Relaxed structures from a DFT study of a neutral P atom on Ge's site in clean Ge(001)-2×1, strained by −3.0% in its plane

They can include metastable forms and reference structures, such as a clean host or a free molecule. Learned potentials proposed many of the starting structures, and made any amorphous part.

A slab (Ge111H16P), relaxed in r2SCAN+rVV10 with the first 32 atoms held:
128
Lattice="10.975 0 0 0 10.975 0 0 0 32.5" pbc="T T F"
H 3.304 0.56 6
H 8.791 0.56 6
H 4.928 2.184 6
H 10.415 2.184 6
H 0.56 3.304 6
H 6.047 3.304 6
H 2.184 4.928 6
H 7.671 4.928 6
H 3.304 6.047 6
H 8.791 6.047 6
H 4.928 7.671 6
H 10.415 7.671 6
H 0.56 8.791 6
H 6.047 8.791 6
H 2.184 10.415 6
H 7.671 10.415 6
Ge 4.116 1.372 7.026
Ge 9.603 1.372 7.026
Ge 1.372 4.116 7.026
Ge 6.859 4.116 7.026
Ge 4.116 6.859 7.026
Ge 9.603 6.859 7.026
Ge 1.372 9.603 7.026
Ge 6.859 9.603 7.026
Ge 0 0 8.47
Ge 5.487 0 8.47
Ge 2.744 2.744 8.47
Ge 8.231 2.744 8.47
Ge 0 5.487 8.47
Ge 5.487 5.487 8.47
Ge 2.744 8.231 8.47
Ge 8.231 8.231 8.47
Ge 1.372 1.372 9.903
Ge 6.859 1.372 9.911
Ge 4.116 4.116 9.91
Ge 9.603 4.116 9.904
Ge 1.372 6.859 9.911
Ge 6.86 6.86 9.902
Ge 4.116 9.603 9.904
Ge 9.603 9.603 9.91
Ge 2.743 0 11.345
Ge 0 2.743 11.345
Ge 8.231 5.488 11.344
Ge 5.488 8.231 11.344
Ge 8.231 -0.001 11.358
Ge 5.487 2.744 11.358
Ge 2.744 5.487 11.358
Ge -0.001 8.231 11.358
Ge 4.109 1.367 12.793
Ge 9.609 1.377 12.792
Ge 1.367 4.109 12.793
Ge 6.864 4.123 12.792
Ge 4.123 6.864 12.792
Ge 9.597 6.854 12.793
Ge 1.377 9.609 12.792
Ge 6.854 9.597 12.793
Ge 0.006 0.006 14.242
Ge 2.732 2.732 14.246
Ge 8.241 2.756 14.238
Ge 5.495 5.495 14.244
Ge 10.968 5.48 14.239
Ge 2.756 8.241 14.238
Ge 8.219 8.219 14.245
Ge 5.48 10.968 14.239
Ge 1.367 1.367 15.711
Ge 6.86 1.377 15.653
Ge 4.114 4.114 15.661
Ge 9.605 4.118 15.704
Ge 1.376 6.86 15.653
Ge 6.857 6.856 15.714
Ge 4.118 9.605 15.704
Ge 9.601 9.601 15.659
Ge 8.227 0.004 17.095
Ge 5.488 2.742 17.103
Ge 2.742 5.488 17.103
Ge 0.004 8.228 17.096
Ge 10.969 2.743 17.17
Ge 8.233 5.483 17.173
Ge 5.483 8.233 17.173
Ge 2.743 10.969 17.17
Ge 9.57 1.349 18.577
Ge 4.137 1.394 18.574
Ge 1.394 4.137 18.574
Ge 6.837 4.084 18.581
Ge 4.084 6.837 18.581
Ge 9.638 6.879 18.572
Ge 1.349 9.57 18.578
Ge 6.878 9.638 18.572
Ge 5.501 0.026 20.039
Ge 8.174 2.684 20.049
Ge 2.795 2.795 20.034
Ge 0.026 5.501 20.039
Ge 5.466 5.466 20.025
Ge 2.685 8.174 20.049
Ge 8.293 8.293 20.01
Ge 10.954 10.954 20.02
Ge 6.888 6.889 21.336
Ge 1.384 1.385 21.367
Ge 9.579 4.104 21.382
Ge 4.104 9.579 21.382
Ge 6.825 1.353 21.593
Ge 4.132 4.132 21.565
Ge 1.354 6.825 21.593
Ge 9.625 9.624 21.558
Ge 10.967 2.732 22.809
Ge 8.2 5.488 22.788
Ge 5.488 8.201 22.789
Ge 2.731 10.968 22.809
Ge 5.482 2.765 23.09
Ge 2.765 5.482 23.09
Ge 10.939 8.209 23.067
Ge 8.21 10.939 23.067
Ge 3.951 1.409 24.422
Ge 9.522 1.522 24.415
Ge 1.411 3.95 24.423
Ge 6.911 4.244 24.412
Ge 4.244 6.911 24.413
Ge 9.368 6.908 24.418
Ge 6.91 9.368 24.419
Ge 1.522 9.522 24.415
Ge 0.671 0.671 25.246
Ge 10.232 4.778 25.189
Ge 4.779 10.231 25.189
P 5.841 5.841 25.739
Ge 8.523 3.168 26.028
Ge 3.168 8.523 26.028
Ge 2.343 2.341 26.109
Ge 7.59 7.588 26.112

A slab (Ge111H16P), relaxed in r2SCAN+rVV10 with the first 32 atoms held:
128
Lattice="10.975 0 0 0 10.975 0 0 0 32.5" pbc="T T F"
H 3.304 0.56 6
H 8.791 0.56 6
H 4.928 2.184 6
H 10.415 2.184 6
H 0.56 3.304 6
H 6.047 3.304 6
H 2.184 4.928 6
H 7.671 4.928 6
H 3.304 6.047 6
H 8.791 6.047 6
H 4.928 7.671 6
H 10.415 7.671 6
H 0.56 8.791 6
H 6.047 8.791 6
H 2.184 10.415 6
H 7.671 10.415 6
Ge 4.116 1.372 7.026
Ge 9.603 1.372 7.026
Ge 1.372 4.116 7.026
Ge 6.859 4.116 7.026
Ge 4.116 6.859 7.026
Ge 9.603 6.859 7.026
Ge 1.372 9.603 7.026
Ge 6.859 9.603 7.026
Ge 0 0 8.47
Ge 5.487 0 8.47
Ge 2.744 2.744 8.47
Ge 8.231 2.744 8.47
Ge 0 5.487 8.47
Ge 5.487 5.487 8.47
Ge 2.744 8.231 8.47
Ge 8.231 8.231 8.47
Ge 1.372 1.372 9.904
Ge 6.859 1.372 9.911
Ge 4.115 4.115 9.91
Ge 9.603 4.115 9.903
Ge 1.372 6.859 9.911
Ge 6.859 6.859 9.904
Ge 4.115 9.603 9.903
Ge 9.603 9.603 9.911
Ge 2.744 0 11.342
Ge 0 2.744 11.342
Ge 8.232 5.487 11.341
Ge 5.487 8.232 11.341
Ge 8.231 0 11.355
Ge 5.487 2.744 11.355
Ge 2.744 5.487 11.355
Ge 0 8.231 11.355
Ge 4.111 1.366 12.791
Ge 9.608 1.377 12.792
Ge 1.366 4.111 12.791
Ge 6.865 4.122 12.79
Ge 4.122 6.865 12.791
Ge 9.598 6.853 12.791
Ge 1.377 9.608 12.791
Ge 6.853 9.598 12.791
Ge 0.01 0.01 14.236
Ge 2.737 2.737 14.232
Ge 8.236 2.75 14.233
Ge 5.5 5.5 14.235
Ge 10.965 5.477 14.237
Ge 2.75 8.236 14.233
Ge 8.224 8.224 14.232
Ge 5.477 10.965 14.237
Ge 4.118 4.119 15.649
Ge 1.375 1.375 15.702
Ge 6.858 1.371 15.657
Ge 9.599 4.112 15.701
Ge 1.371 6.858 15.657
Ge 6.864 6.864 15.704
Ge 4.112 9.6 15.701
Ge 9.603 9.603 15.652
Ge 8.233 -0.001 17.089
Ge 5.485 2.748 17.087
Ge 2.747 5.486 17.087
Ge 10.973 8.233 17.089
Ge 10.973 2.743 17.155
Ge 8.235 5.488 17.156
Ge 5.488 8.235 17.156
Ge 2.743 10.973 17.155
Ge 9.587 1.338 18.569
Ge 4.139 1.396 18.563
Ge 1.396 4.139 18.562
Ge 6.834 4.095 18.565
Ge 4.095 6.834 18.565
Ge 9.636 6.879 18.57
Ge 1.338 9.587 18.569
Ge 6.879 9.636 18.569
Ge 5.534 0.061 20.02
Ge 8.206 2.713 19.997
Ge 2.755 2.755 20.004
Ge 5.446 5.446 20.017
Ge 0.061 5.534 20.02
Ge 2.713 8.206 19.996
Ge 8.264 8.264 19.998
Ge 10.935 10.935 20.037
Ge 9.633 4.099 21.342
Ge 4.098 9.634 21.342
Ge 1.365 1.366 21.399
Ge 6.861 6.862 21.354
Ge 4.093 4.093 21.531
Ge 6.881 1.399 21.564
Ge 1.399 6.881 21.563
Ge 9.586 9.586 21.56
Ge 8.266 5.486 22.734
Ge 5.484 8.266 22.735
Ge 10.969 2.75 22.816
Ge 2.749 10.97 22.815
Ge 8.235 0.005 23.041
Ge 5.452 2.738 23.031
Ge 2.738 5.452 23.031
Ge 0.006 8.234 23.041
Ge 6.874 4.248 24.318
Ge 4.248 6.873 24.318
Ge 4.15 1.224 24.431
Ge 9.736 1.343 24.42
Ge 1.225 4.15 24.431
Ge 9.672 6.659 24.373
Ge 1.345 9.735 24.419
Ge 6.659 9.671 24.372
Ge 7.601 7.6 25.114
Ge 2.045 2.044 25.23
Ge 8.927 3.44 25.283
Ge 3.441 8.926 25.283
P 5.987 5.986 25.651
Ge 0.382 0.38 26.073
Ge 10.601 5.118 26.102
Ge 5.118 10.6 26.102

A slab (Ge111H16P), relaxed in r2SCAN+rVV10 with the first 32 atoms held:
128
Lattice="10.975 0 0 0 10.975 0 0 0 32.5" pbc="T T F"
H 3.304 0.56 6
H 8.791 0.56 6
H 4.928 2.184 6
H 10.415 2.184 6
H 0.56 3.304 6
H 6.047 3.304 6
H 2.184 4.928 6
H 7.671 4.928 6
H 3.304 6.047 6
H 8.791 6.047 6
H 4.928 7.671 6
H 10.415 7.671 6
H 0.56 8.791 6
H 6.047 8.791 6
H 2.184 10.415 6
H 7.671 10.415 6
Ge 4.116 1.372 7.026
Ge 9.603 1.372 7.026
Ge 1.372 4.116 7.026
Ge 6.859 4.116 7.026
Ge 4.116 6.859 7.026
Ge 9.603 6.859 7.026
Ge 1.372 9.603 7.026
Ge 6.859 9.603 7.026
Ge 0 0 8.47
Ge 5.487 0 8.47
Ge 2.744 2.744 8.47
Ge 8.231 2.744 8.47
Ge 0 5.487 8.47
Ge 5.487 5.487 8.47
Ge 2.744 8.231 8.47
Ge 8.231 8.231 8.47
Ge 1.372 1.372 9.904
Ge 6.859 1.372 9.91
Ge 4.116 4.116 9.91
Ge 9.603 4.115 9.904
Ge 1.372 6.859 9.91
Ge 6.859 6.859 9.904
Ge 4.115 9.603 9.904
Ge 9.603 9.603 9.91
Ge 2.744 0.001 11.343
Ge 0 2.744 11.342
Ge 8.231 5.487 11.342
Ge 5.487 8.231 11.342
Ge 8.231 -0.001 11.354
Ge 5.488 2.745 11.355
Ge 2.744 5.487 11.354
Ge 0 8.232 11.354
Ge 4.111 1.369 12.791
Ge 9.608 1.376 12.791
Ge 1.368 4.11 12.79
Ge 6.865 4.12 12.793
Ge 4.119 6.864 12.791
Ge 9.597 6.855 12.789
Ge 1.377 9.608 12.792
Ge 6.855 9.597 12.791
Ge 0.005 0.006 14.235
Ge 2.735 2.735 14.236
Ge 8.241 2.751 14.236
Ge 5.491 5.494 14.235
Ge 10.969 5.482 14.23
Ge 2.754 8.241 14.236
Ge 8.222 8.22 14.235
Ge 5.483 10.97 14.232
Ge 1.371 1.369 15.7
Ge 6.862 1.371 15.658
Ge 4.113 4.114 15.659
Ge 9.608 4.118 15.698
Ge 1.371 6.861 15.654
Ge 6.854 6.859 15.7
Ge 4.12 9.609 15.698
Ge 9.601 9.6 15.656
Ge 5.484 2.737 17.092
Ge 2.742 5.492 17.091
Ge 8.228 5.484 17.147
Ge 0 8.232 17.093
Ge 8.232 10.971 17.094
Ge 0.005 2.747 17.151
Ge 5.49 8.24 17.154
Ge 2.744 10.974 17.153
Ge 9.589 1.347 18.561
Ge 4.135 1.39 18.573
Ge 1.402 4.137 18.569
Ge 6.84 4.085 18.562
Ge 4.085 6.854 18.561
Ge 9.615 6.883 18.559
Ge 1.355 9.578 18.569
Ge 6.883 9.628 18.579
Ge 5.501 0.02 20.026
Ge 8.189 2.687 20.007
Ge 2.786 2.78 20.025
Ge 0.021 5.517 19.993
Ge 5.457 5.467 19.981
Ge 2.705 8.199 20.032
Ge 8.276 8.271 20.022
Ge 10.963 10.956 20.007
Ge 9.621 4.077 21.344
Ge 1.39 1.372 21.386
Ge 6.841 6.866 21.355
Ge 4.104 9.6 21.407
Ge 4.126 4.153 21.534
Ge 1.343 6.849 21.538
Ge 9.626 9.622 21.54
Ge 6.863 1.346 21.556
Ge 8.275 5.505 22.722
Ge 2.777 0.041 22.834
Ge 0 2.732 22.801
Ge 5.483 8.207 22.819
Ge 5.5 2.772 23.007
Ge 2.71 5.476 23.011
Ge 0.014 8.252 23.021
Ge 8.233 10.945 23.033
P 6.989 4.198 24.21
Ge 9.528 1.522 24.383
Ge 1.412 3.957 24.406
Ge 9.472 6.889 24.377
Ge 4.012 6.987 24.395
Ge 6.894 9.437 24.411
Ge 1.515 9.598 24.423
Ge 4.008 1.465 24.468
Ge 6.144 6.165 25.125
Ge 0.666 0.729 25.229
Ge 10.286 4.797 25.182
Ge 4.815 10.305 25.215
Ge 8.467 3.211 25.917
Ge 7.839 7.765 26.048
Ge 2.347 2.386 26.099
Ge 3.144 8.641 26.074

A slab (Ge111H16P), relaxed in r2SCAN+rVV10 with the first 32 atoms held:
128
Lattice="10.975 0 0 0 10.975 0 0 0 32.5" pbc="T T F"
H 3.304 0.56 6
H 8.791 0.56 6
H 4.928 2.184 6
H 10.415 2.184 6
H 0.56 3.304 6
H 6.047 3.304 6
H 2.184 4.928 6
H 7.671 4.928 6
H 3.304 6.047 6
H 8.791 6.047 6
H 4.928 7.671 6
H 10.415 7.671 6
H 0.56 8.791 6
H 6.047 8.791 6
H 2.184 10.415 6
H 7.671 10.415 6
Ge 4.116 1.372 7.026
Ge 9.603 1.372 7.026
Ge 1.372 4.116 7.026
Ge 6.859 4.116 7.026
Ge 4.116 6.859 7.026
Ge 9.603 6.859 7.026
Ge 1.372 9.603 7.026
Ge 6.859 9.603 7.026
Ge 0 0 8.47
Ge 5.487 0 8.47
Ge 2.744 2.744 8.47
Ge 8.231 2.744 8.47
Ge 0 5.487 8.47
Ge 5.487 5.487 8.47
Ge 2.744 8.231 8.47
Ge 8.231 8.231 8.47
Ge 1.372 1.371 9.905
Ge 6.86 1.372 9.91
Ge 4.115 4.116 9.91
Ge 9.603 4.115 9.904
Ge 1.372 6.86 9.91
Ge 6.859 6.859 9.904
Ge 4.116 9.603 9.904
Ge 9.603 9.603 9.91
Ge 2.744 0 11.343
Ge 0 2.743 11.342
Ge 8.231 5.487 11.342
Ge 5.487 8.232 11.342
Ge 8.232 0 11.353
Ge 5.488 2.745 11.354
Ge 2.743 5.488 11.354
Ge 0.001 8.232 11.354
Ge 4.113 1.368 12.791
Ge 9.608 1.376 12.792
Ge 1.367 4.111 12.79
Ge 6.864 4.12 12.793
Ge 4.12 6.864 12.791
Ge 9.599 6.854 12.789
Ge 1.377 9.608 12.793
Ge 6.855 9.599 12.79
Ge 0.01 0.01 14.236
Ge 2.739 2.739 14.232
Ge 8.237 2.748 14.235
Ge 5.496 5.498 14.235
Ge 10.964 5.478 14.234
Ge 2.75 8.236 14.235
Ge 8.227 8.226 14.231
Ge 5.479 10.966 14.235
Ge 1.378 1.376 15.698
Ge 6.858 1.369 15.66
Ge 4.115 4.119 15.658
Ge 9.603 4.111 15.699
Ge 1.368 6.857 15.657
Ge 6.863 6.864 15.696
Ge 4.114 9.602 15.699
Ge 9.606 9.603 15.655
Ge 5.481 2.741 17.092
Ge 2.74 5.488 17.094
Ge 8.229 5.485 17.146
Ge 0.001 8.232 17.093
Ge 8.236 10.974 17.091
Ge 2.744 0 17.153
Ge 0.009 2.746 17.153
Ge 5.491 8.235 17.15
Ge 9.598 1.342 18.562
Ge 4.134 1.392 18.573
Ge 1.397 4.139 18.579
Ge 6.831 4.096 18.561
Ge 4.09 6.845 18.56
Ge 9.626 6.871 18.559
Ge 1.35 9.585 18.569
Ge 6.881 9.632 18.568
Ge 5.526 0.043 20.022
Ge 8.212 2.715 19.982
Ge 2.763 2.759 20.025
Ge 5.43 5.444 20.005
Ge 0.04 5.533 20.023
Ge 2.726 8.218 20.009
Ge 8.258 8.25 19.994
Ge 10.941 10.935 20.029
Ge 6.818 6.876 21.343
Ge 1.367 1.36 21.403
Ge 9.609 4.099 21.358
Ge 4.117 9.623 21.384
Ge 6.898 1.384 21.532
Ge 1.391 6.883 21.54
Ge 9.592 9.572 21.536
Ge 4.089 4.118 21.555
Ge 8.244 5.533 22.724
Ge 2.784 0.035 22.829
Ge 10.952 2.738 22.816
Ge 5.478 8.234 22.802
Ge 5.517 2.758 23.005
Ge 2.715 5.49 23.032
Ge 0.02 8.245 23.021
Ge 8.221 10.942 23.007
P 6.939 4.245 24.214
Ge 9.734 1.264 24.393
Ge 1.205 4.151 24.409
Ge 9.636 6.727 24.377
Ge 4.267 6.784 24.384
Ge 6.703 9.646 24.404
Ge 1.367 9.748 24.419
Ge 4.209 1.265 24.463
Ge 8.903 3.391 25.125
Ge 2.074 2.072 25.212
Ge 7.546 7.547 25.182
Ge 3.473 8.899 25.221
Ge 5.958 5.729 25.918
Ge 10.504 5.086 26.045
Ge 0.413 0.401 26.074
Ge 5.128 10.581 26.094

A slab (Ge111H16P), relaxed in r2SCAN+rVV10 with the first 32 atoms held:
128
Lattice="10.975 0 0 0 10.975 0 0 0 32.5" pbc="T T F"
H 3.304 0.56 6
H 8.791 0.56 6
H 4.928 2.184 6
H 10.415 2.184 6
H 0.56 3.304 6
H 6.047 3.304 6
H 2.184 4.928 6
H 7.671 4.928 6
H 3.304 6.047 6
H 8.791 6.047 6
H 4.928 7.671 6
H 10.415 7.671 6
H 0.56 8.791 6
H 6.047 8.791 6
H 2.184 10.415 6
H 7.671 10.415 6
Ge 4.116 1.372 7.026
Ge 9.603 1.372 7.026
Ge 1.372 4.116 7.026
Ge 6.859 4.116 7.026
Ge 4.116 6.859 7.026
Ge 9.603 6.859 7.026
Ge 1.372 9.603 7.026
Ge 6.859 9.603 7.026
Ge 0 0 8.47
Ge 5.487 0 8.47
Ge 2.744 2.744 8.47
Ge 8.231 2.744 8.47
Ge 0 5.487 8.47
Ge 5.487 5.487 8.47
Ge 2.744 8.231 8.47
Ge 8.231 8.231 8.47
Ge 1.372 1.372 9.903
Ge 6.859 1.373 9.911
Ge 4.116 4.115 9.911
Ge 9.603 4.116 9.903
Ge 1.372 6.86 9.911
Ge 6.859 6.859 9.904
Ge 4.116 9.603 9.904
Ge 9.603 9.603 9.91
Ge 2.744 0 11.341
Ge 0 2.743 11.341
Ge 8.232 5.488 11.341
Ge 5.487 8.232 11.341
Ge 8.231 0 11.354
Ge 5.488 2.744 11.358
Ge 2.744 5.487 11.354
Ge 0 8.231 11.356
Ge 4.108 1.365 12.793
Ge 9.608 1.377 12.79
Ge 1.367 4.11 12.789
Ge 6.867 4.123 12.793
Ge 4.121 6.865 12.79
Ge 9.598 6.854 12.792
Ge 1.378 9.609 12.792
Ge 6.855 9.598 12.79
Ge 0.006 0.007 14.233
Ge 2.73 2.732 14.235
Ge 8.245 2.755 14.235
Ge 5.495 5.497 14.234
Ge 10.97 5.48 14.233
Ge 2.756 8.241 14.235
Ge 8.22 8.222 14.235
Ge 5.481 10.966 14.234
Ge 6.86 1.374 15.65
Ge 4.115 4.113 15.65
Ge 1.364 1.37 15.704
Ge 9.612 4.117 15.704
Ge 1.374 6.861 15.654
Ge 6.855 6.862 15.705
Ge 4.122 9.6 15.704
Ge 9.602 9.602 15.653
Ge 8.228 0.001 17.083
Ge 5.488 2.744 17.085
Ge 2.749 5.487 17.084
Ge 8.234 5.49 17.149
Ge 0.001 8.231 17.087
Ge 2.742 10.971 17.149
Ge 0 2.744 17.167
Ge 5.488 8.231 17.171
Ge 9.565 1.345 18.57
Ge 4.137 1.395 18.558
Ge 1.411 4.142 18.57
Ge 6.84 4.092 18.558
Ge 4.085 6.828 18.576
Ge 9.622 6.887 18.563
Ge 1.354 9.575 18.563
Ge 6.891 9.634 18.576
Ge 5.496 0.026 20.011
Ge 8.185 2.716 20.023
Ge 2.791 2.771 20.022
Ge 0.031 5.518 19.993
Ge 5.481 5.461 20.011
Ge 2.7 8.186 20.021
Ge 8.275 8.275 20.021
Ge 10.944 10.944 19.992
Ge 1.359 1.375 21.351
Ge 9.614 4.114 21.354
Ge 6.858 6.88 21.373
Ge 4.114 9.585 21.373
Ge 1.355 6.838 21.544
Ge 9.62 9.623 21.543
Ge 6.839 1.357 21.563
Ge 4.136 4.13 21.563
Ge 2.738 0.008 22.75
Ge 0 2.743 22.781
Ge 8.234 5.482 22.753
Ge 5.487 8.233 22.816
P 5.486 2.744 22.97
Ge 0 8.231 23.042
Ge 2.734 5.493 23.055
Ge 8.241 10.967 23.056
Ge 3.993 1.437 24.314
Ge 6.982 4.047 24.315
Ge 9.586 1.515 24.393
Ge 1.391 3.971 24.394
Ge 9.445 6.87 24.399
Ge 4.042 7.032 24.415
Ge 6.934 9.429 24.419
Ge 1.532 9.592 24.397
Ge 0.723 0.716 25.204
Ge 10.254 4.77 25.204
Ge 6.116 6.128 25.161
Ge 4.859 10.331 25.163
Ge 2.417 2.402 26.028
Ge 8.561 3.083 26.028
Ge 7.807 7.756 26.067
Ge 3.166 8.702 26.065

A slab (Ge111H16P), relaxed in r2SCAN+rVV10 with the first 32 atoms held:
128
Lattice="10.975 0 0 0 10.975 0 0 0 32.5" pbc="T T F"
H 3.304 0.56 6
H 8.791 0.56 6
H 4.928 2.184 6
H 10.415 2.184 6
H 0.56 3.304 6
H 6.047 3.304 6
H 2.184 4.928 6
H 7.671 4.928 6
H 3.304 6.047 6
H 8.791 6.047 6
H 4.928 7.671 6
H 10.415 7.671 6
H 0.56 8.791 6
H 6.047 8.791 6
H 2.184 10.415 6
H 7.671 10.415 6
Ge 4.116 1.372 7.026
Ge 9.603 1.372 7.026
Ge 1.372 4.116 7.026
Ge 6.859 4.116 7.026
Ge 4.116 6.859 7.026
Ge 9.603 6.859 7.026
Ge 1.372 9.603 7.026
Ge 6.859 9.603 7.026
Ge 0 0 8.47
Ge 5.487 0 8.47
Ge 2.744 2.744 8.47
Ge 8.231 2.744 8.47
Ge 0 5.487 8.47
Ge 5.487 5.487 8.47
Ge 2.744 8.231 8.47
Ge 8.231 8.231 8.47
Ge 1.372 1.372 9.903
Ge 6.859 1.373 9.911
Ge 4.116 4.115 9.911
Ge 9.603 4.116 9.903
Ge 1.372 6.86 9.911
Ge 6.859 6.86 9.903
Ge 4.116 9.603 9.903
Ge 9.603 9.603 9.911
Ge 2.743 0 11.341
Ge 0 2.744 11.341
Ge 8.231 5.488 11.341
Ge 5.487 8.231 11.341
Ge 8.231 0 11.354
Ge 5.487 2.744 11.359
Ge 2.744 5.487 11.354
Ge 0 8.231 11.356
Ge 4.108 1.364 12.793
Ge 9.609 1.377 12.79
Ge 1.366 4.111 12.79
Ge 6.867 4.124 12.793
Ge 4.121 6.864 12.79
Ge 9.597 6.853 12.792
Ge 1.377 9.61 12.792
Ge 6.853 9.598 12.789
Ge 0.009 0.011 14.236
Ge 2.733 2.736 14.233
Ge 8.241 2.752 14.234
Ge 5.498 5.501 14.236
Ge 10.965 5.476 14.236
Ge 2.751 8.237 14.232
Ge 8.223 8.225 14.232
Ge 5.477 10.962 14.236
Ge 6.857 1.373 15.65
Ge 4.117 4.115 15.65
Ge 1.369 1.377 15.706
Ge 9.606 4.111 15.706
Ge 1.37 6.859 15.653
Ge 6.861 6.867 15.704
Ge 4.114 9.595 15.704
Ge 9.604 9.603 15.653
Ge 8.231 0.004 17.083
Ge 5.487 2.744 17.086
Ge 2.744 5.484 17.082
Ge 8.234 5.49 17.15
Ge 0 8.231 17.087
Ge 2.74 10.972 17.15
Ge 0 2.744 17.172
Ge 5.487 8.231 17.168
Ge 9.572 1.339 18.577
Ge 4.14 1.391 18.558
Ge 1.402 4.149 18.577
Ge 6.835 4.096 18.558
Ge 4.088 6.821 18.569
Ge 9.632 6.878 18.564
Ge 1.343 9.585 18.563
Ge 6.887 9.642 18.569
Ge 5.515 0.045 20.022
Ge 8.204 2.735 20.01
Ge 2.771 2.753 20.01
Ge 5.46 5.443 20.022
Ge 0.044 5.531 20.023
Ge 2.711 8.199 19.992
Ge 8.264 8.264 19.992
Ge 10.931 10.931 20.023
Ge 1.353 1.374 21.373
Ge 9.621 4.115 21.373
Ge 6.857 6.874 21.352
Ge 4.117 9.59 21.352
Ge 1.389 6.877 21.547
Ge 9.586 9.586 21.547
Ge 6.874 1.387 21.563
Ge 4.101 4.1 21.562
Ge 2.751 10.971 22.75
Ge -0.001 2.744 22.82
Ge 8.223 5.493 22.751
Ge 5.487 8.232 22.783
P 5.488 2.744 22.968
Ge 0 8.231 23.05
Ge 2.737 5.499 23.058
Ge 8.239 10.964 23.058
Ge 4.184 1.249 24.311
Ge 6.793 4.238 24.311
Ge 9.778 1.296 24.42
Ge 1.198 4.191 24.419
Ge 9.609 6.7 24.401
Ge 4.258 6.844 24.396
Ge 6.718 9.617 24.396
Ge 1.368 9.763 24.4
Ge 2.105 2.118 25.164
Ge 8.871 3.369 25.164
Ge 7.503 7.498 25.209
Ge 3.472 8.963 25.209
Ge 5.819 5.804 26.03
Ge 5.157 10.657 26.029
Ge 0.481 0.426 26.067
Ge 10.496 5.06 26.068

A slab (Ge111H16P), relaxed in r2SCAN+rVV10 with the first 32 atoms held:
128
Lattice="10.975 0 0 0 10.975 0 0 0 32.5" pbc="T T F"
H 3.304 0.56 6
H 8.791 0.56 6
H 4.928 2.184 6
H 10.415 2.184 6
H 0.56 3.304 6
H 6.047 3.304 6
H 2.184 4.928 6
H 7.671 4.928 6
H 3.304 6.047 6
H 8.791 6.047 6
H 4.928 7.671 6
H 10.415 7.671 6
H 0.56 8.791 6
H 6.047 8.791 6
H 2.184 10.415 6
H 7.671 10.415 6
Ge 4.116 1.372 7.026
Ge 9.603 1.372 7.026
Ge 1.372 4.116 7.026
Ge 6.859 4.116 7.026
Ge 4.116 6.859 7.026
Ge 9.603 6.859 7.026
Ge 1.372 9.603 7.026
Ge 6.859 9.603 7.026
Ge 0 0 8.47
Ge 5.487 0 8.47
Ge 2.744 2.744 8.47
Ge 8.231 2.744 8.47
Ge 0 5.487 8.47
Ge 5.487 5.487 8.47
Ge 2.744 8.231 8.47
Ge 8.231 8.231 8.47
Ge 1.372 1.372 9.905
Ge 6.859 1.372 9.909
Ge 4.116 4.116 9.909
Ge 9.602 4.116 9.905
Ge 1.372 6.859 9.91
Ge 6.86 6.859 9.905
Ge 4.116 9.603 9.905
Ge 9.603 9.603 9.909
Ge 2.744 0 11.344
Ge -0.001 2.745 11.342
Ge 8.231 5.487 11.346
Ge 5.488 8.23 11.342
Ge 8.231 0 11.353
Ge 5.487 2.743 11.353
Ge 2.744 5.487 11.353
Ge 0 8.232 11.353
Ge 4.111 1.369 12.792
Ge 9.607 1.377 12.79
Ge 1.367 4.112 12.791
Ge 6.863 4.117 12.792
Ge 4.12 6.863 12.791
Ge 9.599 6.858 12.792
Ge 1.376 9.607 12.792
Ge 6.855 9.598 12.79
Ge 0.004 0.006 14.232
Ge 2.733 2.736 14.235
Ge 8.237 2.748 14.237
Ge 5.491 5.489 14.233
Ge 10.971 5.486 14.233
Ge 2.754 8.24 14.235
Ge 8.225 8.227 14.237
Ge 5.483 10.969 14.232
Ge 1.369 1.368 15.697
Ge 6.861 1.366 15.663
Ge 4.111 4.113 15.661
Ge 9.605 4.119 15.692
Ge 1.376 6.863 15.661
Ge 6.858 6.856 15.692
Ge 4.118 9.607 15.697
Ge 9.601 9.609 15.663
Ge 8.231 0 17.11
Ge 5.48 2.733 17.093
Ge 10.972 2.745 17.142
Ge 2.744 5.488 17.1
Ge 8.231 5.487 17.144
Ge 0.007 8.242 17.093
Ge 5.491 8.23 17.142
Ge 2.744 0 17.151
Ge 4.131 1.386 18.577
Ge 9.583 1.367 18.574
Ge 1.391 4.125 18.564
Ge 6.838 4.089 18.553
Ge 4.096 6.85 18.564
Ge 9.624 6.887 18.553
Ge 1.356 9.589 18.577
Ge 6.879 9.608 18.574
Ge 5.503 0.002 20.012
Ge 8.174 2.709 20.023
Ge 2.773 2.778 20.022
Ge 5.455 5.447 19.991
Ge 0.032 5.528 19.991
Ge 2.715 8.197 20.022
Ge 8.288 8.266 20.023
Ge 10.959 10.973 20.012
Ge 1.37 1.396 21.404
Ge 9.602 4.131 21.359
Ge 6.86 6.845 21.36
Ge 4.116 9.58 21.405
Ge 6.842 1.338 21.537
Ge 4.117 4.131 21.533
Ge 1.37 6.844 21.533
Ge 9.62 9.636 21.537
P 8.231 5.488 22.674
Ge 2.743 0.001 22.828
Ge 10.952 2.775 22.844
Ge 5.509 8.201 22.846
Ge 8.231 0 23.025
Ge 5.488 2.745 22.982
Ge 2.744 5.487 23.025
Ge -0.001 8.23 22.983
Ge 7.037 4.152 24.254
Ge 9.426 6.822 24.254
Ge 3.997 1.428 24.421
Ge 9.55 1.503 24.413
Ge 1.449 3.978 24.441
Ge 4.038 6.996 24.441
Ge 1.491 9.546 24.422
Ge 6.914 9.472 24.414
Ge 0.678 0.682 25.213
Ge 10.28 4.745 25.152
Ge 6.182 6.228 25.153
Ge 4.811 10.293 25.213
Ge 8.548 3.172 25.989
Ge 7.914 7.801 25.989
Ge 2.36 2.336 26.077
Ge 3.129 8.64 26.077
